Relaxed crystal structures

Sr3GaN3 (P63/m), relaxed in PBE:
{"group": "P6_3/m", "cell": {"a": 7.617, "c": 5.438}, "sites": [["Sr", "6h", 0.3576, 0.0708, 0.25], ["Ga", "2c", "1/3", "2/3", 0.25], ["N", "6h", 0.0946, 0.6934, 0.25]]}

SrGeN2 (I-42d), relaxed in PBE:
{"group": "I-42d", "cell": {"a": 5.681, "c": 7.307}, "sites": [["Ge", "4a", 0, 0, 0], ["Sr", "4b", 0, 0, 0.5], ["N", "8d", 0.1531, 0.25, 0.125]]}

Sr3WN4 (P-421c), relaxed in PBE:
{"group": "P-42_1c", "cell": {"a": 6.318, "c": 7.113}, "sites": [["W", "2b", 0, 0, 0.5], ["Sr", "2a", 0, 0, 0], ["Sr", "4d", 0, 0.5, 0.3345], ["N", "8e", 0.2962, 0.3547, 0.1455]]}

Sr4HfN4 (Cmcm), no spin, relaxed in PBE:
{"group": "Cmcm", "cell": {"a": 9.833, "b": 9.89, "c": 7.391}, "sites": [["Hf", "4c", 0, 0.3325, 0.25], ["N", "8f", 0, 0.2089, 0.0134], ["N", "8g", 0.1833, 0.4406, 0.25], ["Sr", "8e", 0.162, 0, 0], ["Sr", "8g", 0.3443, 0.2079, 0.25]]}

Sr4ZrN4 (Cmcm), no spin, relaxed in PBE:
{"group": "Cmcm", "cell": {"a": 9.872, "b": 9.891, "c": 7.421}, "sites": [["Zr", "4c", 0, 0.3332, 0.25], ["N", "8f", 0, 0.2086, 0.0116], ["N", "8g", 0.1844, 0.4413, 0.25], ["Sr", "8e", 0.1616, 0, 0], ["Sr", "8g", 0.3445, 0.2086, 0.25]]}
